Relaxed structures from a DFT study of gaseous Al(nBu)Cl2; name: butyldichloroaluminium

They can include metastable forms and fragments. An ion may have rearranged or come apart. Learned potentials proposed many of the starting structures.

The neutral form of Al(nBu)Cl2 (1 Al, 4 C, 2 Cl and 9 H atoms, singlet), relaxed in ωB97X-D3(BJ):
16
pbc="F F F"
Al 0.5 1.434 -1.132
C 1.218 -0.344 0.876
C -0.094 -1.132 0.863
C -1.272 -0.34 0.283
C -0.992 0.204 -1.129
H 1.668 -0.25 -0.135
H 1.093 0.656 1.327
H 2.003 -0.853 1.457
H -0.336 -1.441 1.893
H 0.049 -2.062 0.286
H -1.503 0.501 0.962
H -2.167 -0.984 0.282
H -1.884 0.728 -1.514
H -0.79 -0.625 -1.83
Cl 2.071 1.324 -2.518
Cl 0.436 3.182 0.028

The cation of Al(nBu)Cl2 (1 Al, 4 C, 2 Cl and 9 H atoms, charge +1, doublet), relaxed in ωB97X-D3(BJ):
16
pbc="F F F"
Al 0.719 1.377 -0.819
C 1.223 -0.336 0.747
C -0.099 -1.099 0.88
C -1.271 -0.312 0.282
C -1.072 0.12 -1.132
H 1.636 -0.384 -0.292
H 1.169 0.69 1.179
H 2.054 -0.788 1.308
H -0.3 -1.298 1.942
H 0 -2.078 0.386
H -1.559 0.542 0.918
H -2.183 -0.954 0.246
H -1.743 0.88 -1.561
H -0.627 -0.58 -1.855
Cl 1.931 1.189 -2.457
Cl 0.122 3.031 0.23

The anion of Al(nBu)Cl2 (1 Al, 4 C, 2 Cl and 9 H atoms, charge -1, doublet), relaxed in ωB97X-D3(BJ):
16
pbc="F F F"
Al 2.454 0.316 -0.426
C -1.316 -1.294 -0.211
C -1.014 0.183 -0.466
C -0.292 0.88 0.693
C 1.089 0.299 1.037
H -0.387 -1.878 -0.132
H -1.889 -1.428 0.725
H -1.906 -1.73 -1.035
H -0.403 0.274 -1.38
H -1.961 0.719 -0.67
H -0.961 0.86 1.58
H -0.17 1.944 0.426
H 0.998 -0.741 1.406
H 1.518 0.871 1.882
Cl 2.127 -1.41 -1.784
Cl 2.112 2.136 -1.646
